Relaxed structures: GaAs0.75Sb0.25/In0.125Al0.25Ga0.625As on GaAs(001)

Each layer is strained to the substrate's lattice, and an alloy is one quasirandom cell.

A superlattice of the two layers (Al7As42Ga37In4Sb6), relaxed in r2SCAN:
96
Lattice="7.9917 0 0 0 7.9917 0 0 0 34.891" pbc="T T T"
Ga 0.049 3.946 0.67
Ga 4.024 0.029 0.8
Ga 7.966 0.054 0.75
Ga 3.94 3.98 0.76
As 1.977 0.027 2.154
As 6.019 0.059 2.249
As 1.963 3.972 2.16
Sb 6.024 3.96 2.267
Ga 1.924 5.998 3.523
Ga 1.989 1.994 3.623
Ga 6.109 6.1 3.693
Ga 5.999 1.916 3.831
As 0.066 1.982 5.145
As 3.928 1.978 5.14
As 0.08 6.013 5.117
Sb 3.956 6.003 5.111
Ga 0.092 4 6.542
Ga 3.88 0.078 6.64
Ga 3.899 3.907 6.622
Ga 0.11 7.988 6.561
As 1.973 0.01 8.103
Sb 6.01 0.01 8.1
As 1.976 3.982 8.102
Sb 6.009 3.981 8.11
Ga 1.977 1.979 9.531
Ga 1.993 6.009 9.513
Ga 6.009 1.991 9.732
Ga 5.993 5.995 9.713
As 0.06 1.975 11.041
As 3.935 1.969 11.023
As 0.059 6.01 11.036
As 3.932 6.019 11.02
Ga 0.113 3.983 12.401
Ga 3.875 3.997 12.377
Ga 0.034 0.009 12.491
Ga 3.96 7.987 12.5
Sb 5.98 3.991 13.85
As 6.004 0.007 13.892
As 2.005 3.974 13.914
As 1.987 0.006 13.958
Ga 1.946 5.967 15.319
Ga 5.972 1.931 15.395
Ga 2.015 2.006 15.389
Ga 6.059 6.064 15.363
As 7.978 2.06 16.755
As 0.013 5.916 16.79
As 4.008 1.966 16.855
Sb 3.99 6.014 16.902
In 7.988 0.01 18.319
Ga 7.961 3.967 18.266
Al 4.003 0.117 18.433
Ga 4.024 3.884 18.362
As 1.971 3.87 19.692
As 2.065 0.124 19.846
As 6.018 3.965 19.8
As 5.932 0.016 19.907
In 2.008 5.952 21.235
Al 1.983 2.036 21.298
Al 6.009 2.014 21.298
Ga 5.983 5.965 21.256
As 0 2.009 22.727
As 3.996 2.021 22.696
As 4.082 5.982 22.766
As 7.906 5.989 22.754
Ga 4.009 0.017 24.133
Ga 4.01 3.988 24.139
Ga 7.979 0.005 24.15
Ga 7.977 3.996 24.159
As 2.015 3.998 25.538
As 2.003 0 25.556
As 5.99 0.01 25.575
As 5.978 3.99 25.556
Al 2.019 2.014 26.966
Ga 5.98 2.016 26.965
Ga 2.017 5.98 26.967
Ga 5.977 5.978 26.967
As 7.985 2.091 28.321
As 7.99 5.91 28.344
As 4.013 1.997 28.404
As 4 5.996 28.421
Al 4.03 0.009 29.833
Ga 4.01 3.99 29.834
Ga 7.971 3.988 29.838
In 7.956 0.015 29.85
As 1.998 3.915 31.222
As 2.105 0.103 31.271
As 5.987 3.999 31.305
As 5.886 7.984 31.405
Al 2.03 2.005 32.739
Al 5.965 2.018 32.763
In 2.013 6.003 32.758
Ga 5.973 5.968 32.79
As 0.011 1.981 34.116
As 3.989 2.009 34.211
As 4.074 5.998 34.311
As 7.908 6.012 34.267
